Relaxed structures: P6/mmm SrPd5(10-10) on I-42d CdSnP2(110)

4 cells of SrPd5(10-10) on 2 of CdSnP2(110), with [1-21-3] along [1-11]; the film is strained by +2.9% and −0.7% in the plane and −0.9% along its normal. The learned potential PET-MAD placed the film on the substrate, for up to three pairs of terminations. DFT then relaxed up to 6 Å on each side of the interface, with the rest of the substrate held and the rest of the film rigid, and the same atoms of each slab alone.

The interface (22 Cd, 44 P, 60 Pd, 22 Sn and 12 Sr atoms), relaxed in r2SCAN+rVV10:
160
Lattice="7.1345 0 0 2.6616 13.5499 0 0 0 48" pbc="T T F"
P 2.388 6.079 6.603
P 7.286 12.854 6.603
P 6.999 2.598 6.877
P 4.763 9.373 6.877
Sn 6.722 0.167 7.401
Cd 2.161 3.69 7.378
Sn 4.486 6.942 7.401
Cd 7.059 10.465 7.378
Cd 1.385 6.757 8.914
Cd 6.283 13.532 8.914
Sn 5.98 3.425 9.03
P 6.081 5.945 9.025
Sn 3.744 10.2 9.03
P 3.844 12.72 9.025
P 3.621 2.551 9.112
P 8.519 9.326 9.112
P 7.174 2.584 11.107
P 2.462 5.911 11.139
P 4.938 9.359 11.107
P 7.361 12.686 11.139
Cd 7.121 0.014 11.173
Sn 2.427 3.386 11.162
Cd 4.885 6.789 11.173
Sn 7.325 10.161 11.162
Sn 3.567 0 13.231
P 3.601 2.514 13.198
Cd 6.016 3.388 13.231
Sn 1.331 6.775 13.231
P 8.499 9.289 13.198
Cd 3.78 10.162 13.231
P 6.089 5.955 13.264
P 3.852 12.73 13.264
Sn 0 0 15.321
Cd 2.449 3.388 15.321
P 2.521 5.955 15.288
Sn 4.898 6.775 15.321
Cd 7.347 10.162 15.321
P 7.42 12.73 15.288
P 7.168 2.514 15.354
P 4.932 9.289 15.354
Cd 3.567 0 17.411
P 3.64 2.567 17.444
Sn 6.016 3.388 17.411
P 6.05 5.902 17.378
Cd 1.331 6.775 17.411
P 8.538 9.342 17.444
Sn 3.78 10.162 17.411
P 3.814 12.676 17.378
Cd 0 0 19.501
P 7.207 2.567 19.468
Sn 2.449 3.388 19.501
P 2.483 5.902 19.534
Cd 4.898 6.775 19.501
P 4.971 9.342 19.468
Sn 7.347 10.162 19.501
P 7.381 12.676 19.534
Sn 3.567 0 21.591
P 3.601 2.514 21.558
Cd 6.016 3.388 21.591
P 6.089 5.955 21.624
Sn 1.331 6.775 21.591
P 8.499 9.289 21.558
Cd 3.78 10.162 21.591
P 3.852 12.73 21.624
Sn 7.12 0.148 23.576
P 7.444 12.735 23.627
P 2.473 5.903 23.678
Sn 4.854 6.738 23.683
P 5.024 9.267 23.654
Cd 7.413 10.178 23.698
P 7.151 2.639 23.804
Cd 2.498 3.271 23.758
Cd 3.53 0.105 25.643
Cd 8.328 6.965 25.614
Sn 3.851 10.255 25.622
P 3.776 12.789 25.594
P 5.91 6.006 25.83
P 3.822 2.633 25.938
P 8.634 9.505 25.854
Sn 6.262 3.454 26.134
Cd 9.097 13.422 27.259
Sn 1.934 3.373 27.53
Cd 4.643 6.5 28.049
P 4.919 10.008 27.96
Pd 4.206 1.206 28.078
P 8.133 6.788 28.208
Sn 8.415 10.284 28.305
Pd 6.485 8.506 28.737
P 6.018 2.557 28.776
P 5.176 13.342 28.817
Pd 3.455 11.77 28.893
Pd 2.438 5.32 29.162
Pd 0.615 1.033 29.459
Pd 6.162 11.282 29.457
Pd 4.854 4.229 29.795
Pd 8.194 12.968 29.779
Pd 2.746 2.68 29.919
Pd 6.824 6.068 29.88
Pd 1.812 7.909 29.946
Pd 4.008 9.278 29.869
Pd 7.357 3.511 30.442
Pd 4.312 6.771 30.753
Pd 3.086 0.192 30.917
Pd 8.759 10.453 30.857
Sr 6.503 8.614 32.125
Sr 5.299 1.842 32.16
Pd 1.524 1.873 32.195
Pd 5.887 5.115 32.188
Pd 2.977 8.59 32.239
Sr 3.665 12.011 32.231
Pd 7.156 11.988 32.198
Sr 2.231 5.193 32.282
Pd 3.091 0.171 33.724
Pd 4.435 6.894 33.675
Pd 8.623 10.292 33.695
Pd 7.29 3.51 33.809
Pd 0.561 0.979 34.513
Pd 2.676 2.673 34.511
Pd 4.793 4.367 34.513
Pd 6.909 6.061 34.511
Pd 1.892 7.754 34.513
Pd 4.007 9.448 34.511
Pd 6.124 11.142 34.513
Pd 8.24 12.836 34.511
Pd 5.184 1.827 35.285
Pd 2.282 5.214 35.285
Pd 6.515 8.601 35.285
Pd 3.613 11.989 35.285
Sr 3.066 0.139 36.802
Pd 6.635 0.133 36.809
Pd 3.734 3.52 36.809
Sr 7.299 3.526 36.802
Sr 4.397 6.914 36.802
Pd 7.966 6.908 36.809
Pd 5.064 10.295 36.809
Sr 8.63 10.301 36.802
Pd 5.186 1.826 38.301
Pd 2.284 5.213 38.301
Pd 6.517 8.601 38.301
Pd 3.615 11.988 38.301
Pd 0.557 0.978 39.118
Pd 2.678 2.673 39.115
Pd 4.79 4.365 39.118
Pd 6.91 6.061 39.115
Pd 1.888 7.753 39.118
Pd 4.008 9.448 39.115
Pd 6.121 11.14 39.118
Pd 8.241 12.835 39.115
Pd 3.071 0.134 39.885
Pd 7.303 3.521 39.885
Pd 4.401 6.908 39.885
Pd 8.634 10.296 39.885
Sr 5.186 1.831 41.269
Sr 2.285 5.219 41.269
Sr 6.517 8.606 41.269
Sr 3.615 11.994 41.269
Pd 1.619 1.827 41.416
Pd 5.852 5.215 41.416
Pd 2.95 8.602 41.416
Pd 7.183 11.99 41.416

The strained slab of P6/mmm SrPd5(10-10) alone (60 Pd and 12 Sr atoms), relaxed in r2SCAN+rVV10:
72
Lattice="7.1345 0 0 2.6616 13.5499 0 0 0 25.6" pbc="T T F"
Pd 5.181 1.803 6.811
Pd 2.28 5.189 6.812
Pd 6.514 8.577 6.811
Pd 3.609 11.965 6.813
Pd 0.535 0.945 7.357
Pd 2.692 2.66 7.356
Pd 4.769 4.332 7.358
Pd 6.924 6.048 7.355
Pd 1.868 7.719 7.357
Pd 4.023 9.434 7.354
Pd 6.099 11.107 7.357
Pd 8.254 12.823 7.356
Pd 8.629 10.272 7.948
Pd 3.064 0.108 7.951
Pd 7.298 3.496 7.954
Pd 4.396 6.883 7.956
Pd 1.615 1.803 9.625
Pd 5.848 5.191 9.626
Pd 2.945 8.58 9.625
Pd 7.179 11.966 9.625
Sr 5.179 1.807 9.665
Sr 2.273 5.199 9.666
Sr 6.513 8.582 9.666
Sr 3.612 11.966 9.666
Pd 3.066 0.111 11.162
Pd 7.299 3.498 11.162
Pd 4.397 6.886 11.16
Pd 8.63 10.274 11.163
Pd 0.558 0.958 11.925
Pd 2.673 2.652 11.923
Pd 4.791 4.346 11.925
Pd 6.906 6.04 11.923
Pd 1.889 7.733 11.925
Pd 4.004 9.427 11.923
Pd 6.122 11.121 11.925
Pd 8.237 12.815 11.923
Pd 5.182 1.806 12.697
Pd 2.28 5.193 12.697
Pd 6.512 8.581 12.697
Pd 3.611 11.968 12.697
Sr 3.063 0.118 14.213
Pd 6.633 0.112 14.22
Pd 3.731 3.499 14.22
Sr 7.296 3.506 14.213
Sr 4.394 6.893 14.213
Pd 7.964 6.887 14.22
Pd 5.062 10.274 14.22
Sr 8.627 10.28 14.213
Pd 5.183 1.805 15.713
Pd 2.281 5.193 15.713
Pd 6.514 8.58 15.713
Pd 3.612 11.967 15.713
Pd 0.555 0.957 16.53
Pd 2.675 2.652 16.526
Pd 4.787 4.344 16.53
Pd 6.907 6.04 16.526
Pd 1.885 7.732 16.53
Pd 4.006 9.427 16.526
Pd 6.118 11.119 16.53
Pd 8.238 12.815 16.526
Pd 3.068 0.113 17.296
Pd 7.301 3.5 17.296
Pd 4.399 6.888 17.296
Pd 8.631 10.275 17.296
Sr 5.184 1.81 18.68
Sr 2.282 5.198 18.68
Sr 6.515 8.585 18.68
Sr 3.613 11.973 18.68
Pd 1.617 1.807 18.827
Pd 5.85 5.194 18.827
Pd 2.948 8.582 18.827
Pd 7.18 11.969 18.827

The interface (22 Cd, 44 P, 60 Pd, 22 Sn and 12 Sr atoms), relaxed in r2SCAN+rVV10:
160
Lattice="7.1345 0 0 2.6616 13.5499 0 0 0 50.4" pbc="T T F"
P 2.388 6.079 7.566
P 7.286 12.854 7.566
P 6.999 2.598 7.838
P 4.763 9.373 7.838
Cd 2.161 3.69 8.34
Cd 7.059 10.465 8.34
Sn 6.722 0.167 8.362
Sn 4.486 6.942 8.362
Cd 1.385 6.757 9.876
Cd 6.283 13.532 9.876
Sn 5.98 3.425 9.992
P 6.081 5.945 9.987
Sn 3.744 10.2 9.992
P 3.844 12.72 9.987
P 3.621 2.551 10.074
P 8.519 9.326 10.074
Cd 7.121 0.014 12.135
P 7.174 2.584 12.069
Sn 2.427 3.386 12.123
P 2.462 5.911 12.101
Cd 4.885 6.789 12.135
P 4.938 9.359 12.069
Sn 7.325 10.161 12.123
P 7.361 12.686 12.101
Sn 3.567 0 14.193
P 3.601 2.514 14.16
Cd 6.016 3.388 14.193
P 6.089 5.955 14.226
Sn 1.331 6.775 14.193
P 8.499 9.289 14.16
Cd 3.78 10.162 14.193
P 3.852 12.73 14.226
Sn 0 0 16.283
P 7.168 2.514 16.316
Cd 2.449 3.388 16.283
P 2.521 5.955 16.25
Sn 4.898 6.775 16.283
P 4.932 9.289 16.316
Cd 7.347 10.162 16.283
P 7.42 12.73 16.25
P 6.05 5.902 18.34
P 3.814 12.676 18.34
Cd 3.567 0 18.373
P 3.64 2.567 18.406
Sn 6.016 3.388 18.373
Cd 1.331 6.775 18.373
P 8.538 9.342 18.406
Sn 3.78 10.162 18.373
P 7.207 2.567 20.43
P 4.971 9.342 20.43
Cd 0 0 20.463
Sn 2.449 3.388 20.463
P 2.483 5.902 20.496
Cd 4.898 6.775 20.463
Sn 7.347 10.162 20.463
P 7.381 12.676 20.496
P 3.601 2.514 22.52
P 8.499 9.289 22.52
Sn 3.567 0 22.553
Cd 6.016 3.388 22.553
P 6.089 5.955 22.586
Sn 1.331 6.775 22.553
Cd 3.78 10.162 22.553
P 3.852 12.73 22.586
Sn 7.102 0.102 24.584
P 2.552 5.89 24.574
Sn 4.901 6.8 24.629
Cd 7.329 10.178 24.611
P 7.401 12.75 24.626
P 7.203 2.615 24.691
Cd 2.557 3.296 24.713
P 4.917 9.321 24.666
P 8.477 9.142 26.631
Sn 3.614 10.22 26.624
P 3.689 12.744 26.661
Sn 6.022 3.395 26.803
P 6.021 5.969 26.769
Cd 1.467 6.553 26.846
Cd 6.197 13.391 26.822
P 3.696 2.469 26.882
Cd 4.29 7.054 28.305
Sn 2.519 4.212 28.376
Cd 6.655 0.166 28.471
P 7.483 2.706 28.773
P 4.753 9.785 28.8
Sn 7.302 9.847 28.79
P 7.088 12.425 29.03
P 2.332 6.637 30.013
Sr 3.361 1.428 30.611
Pd 6.926 1.642 30.732
Pd 3.725 4.873 30.688
Pd 5.45 11.598 30.657
Pd 8.199 8.392 30.775
Sr 7.083 4.945 30.859
Sr 9.27 11.527 31.004
Sr 4.713 8.314 31.277
Pd 2.344 6.556 32.349
Pd 5.25 3.167 32.364
Pd 3.953 13.461 32.368
Pd 6.89 10.059 32.471
Pd 5.854 0.653 33.049
Pd 6.41 12.582 33.014
Pd 0.723 2.414 33.12
Pd 2.823 4.061 33.113
Pd 4.935 5.746 33.111
Pd 4.319 10.859 33.125
Pd 7.089 7.49 33.169
Pd 2.178 9.122 33.194
Pd 3.291 1.537 33.826
Pd 7.512 4.952 33.908
Pd 8.863 11.686 33.966
Pd 4.618 8.295 34.114
Pd 1.825 3.209 35.429
Sr 5.4 3.206 35.419
Sr 3.842 13.415 35.416
Pd 7.385 13.402 35.398
Sr 2.491 6.587 35.478
Pd 6.059 6.565 35.456
Pd 3.194 10.05 35.461
Sr 6.745 10.024 35.47
Pd 3.287 1.531 36.954
Pd 7.52 4.918 36.954
Pd 4.618 8.306 36.954
Pd 8.851 11.693 36.954
Pd 5.796 0.684 37.726
Pd 0.779 2.377 37.728
Pd 2.895 4.072 37.726
Pd 5.012 5.765 37.728
Pd 7.127 7.459 37.726
Pd 2.11 9.152 37.728
Pd 4.226 10.847 37.726
Pd 6.343 12.54 37.728
Pd 5.402 3.223 38.494
Pd 2.5 6.611 38.494
Pd 6.733 9.998 38.494
Pd 3.831 13.386 38.494
Sr 3.282 1.538 39.995
Pd 6.855 1.531 40.024
Pd 3.953 4.918 40.024
Sr 7.515 4.925 39.995
Sr 4.613 8.313 39.995
Pd 8.186 8.306 40.024
Pd 5.284 11.693 40.024
Sr 8.846 11.7 39.995
Pd 5.406 3.222 41.696
Pd 2.504 6.609 41.696
Pd 6.736 9.997 41.696
Pd 3.835 13.384 41.696
Pd 5.781 0.67 42.313
Pd 0.795 2.383 42.316
Pd 2.879 4.058 42.313
Pd 5.028 5.77 42.316
Pd 7.112 7.446 42.313
Pd 2.126 9.158 42.316
Pd 4.21 10.833 42.313
Pd 6.359 12.545 42.316
Pd 3.286 1.525 42.872
Pd 7.519 4.912 42.872
Pd 4.617 8.3 42.872
Pd 8.849 11.688 42.872

The strained slab of P6/mmm SrPd5(10-10) alone (60 Pd and 12 Sr atoms), relaxed in r2SCAN+rVV10:
72
Lattice="7.1345 0 0 2.6616 13.5499 0 0 0 25.6" pbc="T T F"
Pd 6.858 1.54 6.779
Pd 3.954 4.93 6.779
Pd 8.188 8.314 6.779
Pd 5.283 11.704 6.779
Sr 3.281 1.546 6.964
Sr 7.514 4.936 6.965
Sr 4.611 8.321 6.964
Sr 8.848 11.709 6.966
Pd 5.403 3.232 8.306
Pd 2.503 6.621 8.31
Pd 6.734 10.007 8.305
Pd 3.835 13.397 8.311
Pd 5.8 0.693 9.088
Pd 0.776 2.389 9.088
Pd 2.898 4.08 9.087
Pd 5.01 5.774 9.088
Pd 7.131 7.469 9.088
Pd 2.107 9.164 9.087
Pd 4.229 10.855 9.088
Pd 6.341 12.549 9.087
Pd 3.287 1.539 9.934
Pd 7.522 4.928 9.935
Pd 4.618 8.314 9.934
Pd 8.852 11.703 9.936
Pd 1.837 3.234 11.396
Sr 5.401 3.238 11.389
Sr 2.498 6.627 11.391
Pd 6.07 6.621 11.396
Pd 3.168 10.008 11.396
Sr 6.731 10.013 11.388
Sr 3.83 13.4 11.391
Pd 7.4 13.396 11.396
Pd 3.288 1.54 12.909
Pd 7.52 4.927 12.909
Pd 4.618 8.315 12.909
Pd 8.851 11.702 12.909
Pd 5.797 0.693 13.681
Pd 0.78 2.386 13.682
Pd 2.895 4.081 13.681
Pd 5.012 5.774 13.682
Pd 7.128 7.468 13.681
Pd 2.11 9.162 13.682
Pd 4.226 10.856 13.681
Pd 6.343 12.549 13.682
Pd 5.402 3.233 14.448
Pd 2.501 6.62 14.448
Pd 6.733 10.008 14.448
Pd 3.831 13.395 14.448
Sr 3.282 1.547 15.95
Sr 7.515 4.934 15.95
Sr 4.613 8.322 15.95
Sr 8.846 11.709 15.95
Pd 6.855 1.54 15.979
Pd 3.953 4.927 15.979
Pd 8.186 8.315 15.979
Pd 5.284 11.702 15.979
Pd 5.406 3.231 17.651
Pd 2.504 6.618 17.651
Pd 6.737 10.006 17.651
Pd 3.835 13.393 17.651
Pd 5.781 0.68 18.268
Pd 0.795 2.392 18.271
Pd 2.879 4.067 18.268
Pd 5.028 5.779 18.271
Pd 7.112 7.455 18.268
Pd 2.126 9.167 18.271
Pd 4.21 10.842 18.268
Pd 6.359 12.554 18.271
Pd 3.286 1.534 18.827
Pd 7.519 4.922 18.827
Pd 4.617 8.309 18.827
Pd 8.85 11.697 18.827
